Relaxed structures: P-3m1 Ag2F(10-10) on Fm-3m CaSe(100)

2 cells of Ag2F(10-10) on 2 of CaSe(100), with [1-210] along [001]; the film is strained by +3.6% and −0.3% in the plane and −1.9% along its normal. The learned potential PET-MAD placed the film on the substrate, for up to three pairs of terminations. DFT then relaxed up to 6 Å on each side of the interface, with the rest of the substrate held and the rest of the film rigid, and the same atoms of each slab alone.

The interface (20 Ag, 14 Ca, 10 F and 14 Se atoms), relaxed in r2SCAN+rVV10:
58
Lattice="4.1864 4.1864 0 -4.1864 4.1864 0 0 0 44.8" pbc="T T F"
Se -2.093 2.092 6.704
Se -2.093 6.279 6.704
Ca -4.186 4.185 6.816
Ca 0.001 4.185 6.816
Ca -2.093 2.093 9.67
Ca 2.094 2.093 9.67
Se -0.002 4.186 9.711
Se 4.185 4.186 9.711
Ca 0 0 12.649
Se -2.093 2.093 12.649
Se 2.093 2.093 12.649
Ca 0 4.186 12.649
Se 0 0 15.609
Ca -2.093 2.093 15.609
Ca 2.093 2.093 15.609
Se 0 4.186 15.609
Ca 0 0 18.569
Se -2.093 2.093 18.569
Se 2.093 2.093 18.569
Ca 0 4.186 18.569
Se -0.035 0.037 21.525
Se 0.029 4.154 21.523
Ca -2.06 6.25 21.534
Ca 2.06 6.312 21.497
Se 1.935 6.376 24.416
Ca 0.09 4.039 24.505
Ca 4.062 4.27 24.521
Se -2.014 6.158 24.527
F 3.335 4.747 26.534
F 0.234 3.746 26.699
Ag -0.66 5.988 26.846
Ag -2.135 2.987 26.916
Ag 0.735 1.183 27.979
Ag 2.182 3.588 28.273
Ag 0.591 7.007 29.221
Ag -1.251 4.702 29.259
F -0.935 2.327 29.406
F 0.978 4.667 29.931
Ag 1.216 2.312 30.689
Ag 3.266 4.522 30.797
Ag -2.517 3.918 31.678
Ag -0.423 6.042 31.7
F -0.215 3.712 32.418
F 1.878 5.806 32.418
Ag 0.043 1.429 33.266
Ag 2.136 3.523 33.266
Ag -1.518 5.06 34.17
Ag 0.575 7.154 34.17
F -1.448 2.912 35.2
F 0.645 5.005 35.2
Ag 0.952 2.602 35.645
Ag 3.045 4.695 35.645
Ag -2.889 4.345 36.963
Ag -0.796 6.438 36.963
Ag -0.575 2.033 37.887
Ag 1.518 4.126 37.887
F -0.796 4.354 38.062
F 1.297 6.447 38.062

The strained slab of P-3m1 Ag2F(10-10) alone (20 Ag and 10 F atoms), relaxed in r2SCAN+rVV10:
30
Lattice="4.1864 4.1864 0 -4.1864 4.1864 0 0 0 25.6" pbc="T T F"
F 0.499 3.046 7.199
F 2.594 5.139 7.2
Ag -1.813 3.264 7.418
Ag 0.282 5.357 7.418
Ag 0.507 0.947 8.279
Ag 2.6 3.038 8.277
Ag -1.272 4.816 9.653
Ag 0.82 6.91 9.653
F -0.954 2.407 10.025
F 1.139 4.5 10.026
Ag 1.186 2.365 11.028
Ag 3.279 4.459 11.03
Ag -2.528 3.976 12.045
Ag -0.435 6.069 12.045
F -0.245 3.759 12.762
F 1.848 5.853 12.762
Ag 0.013 1.476 13.61
Ag 2.106 3.57 13.61
Ag -1.549 5.107 14.514
Ag 0.545 7.2 14.514
F -1.478 2.959 15.544
F 0.615 5.052 15.544
Ag 0.922 2.649 15.989
Ag 3.015 4.742 15.989
Ag -2.919 4.392 17.307
Ag -0.826 6.485 17.307
Ag -0.605 2.08 18.231
Ag 1.488 4.173 18.231
F -0.826 4.401 18.405
F 1.267 6.494 18.405
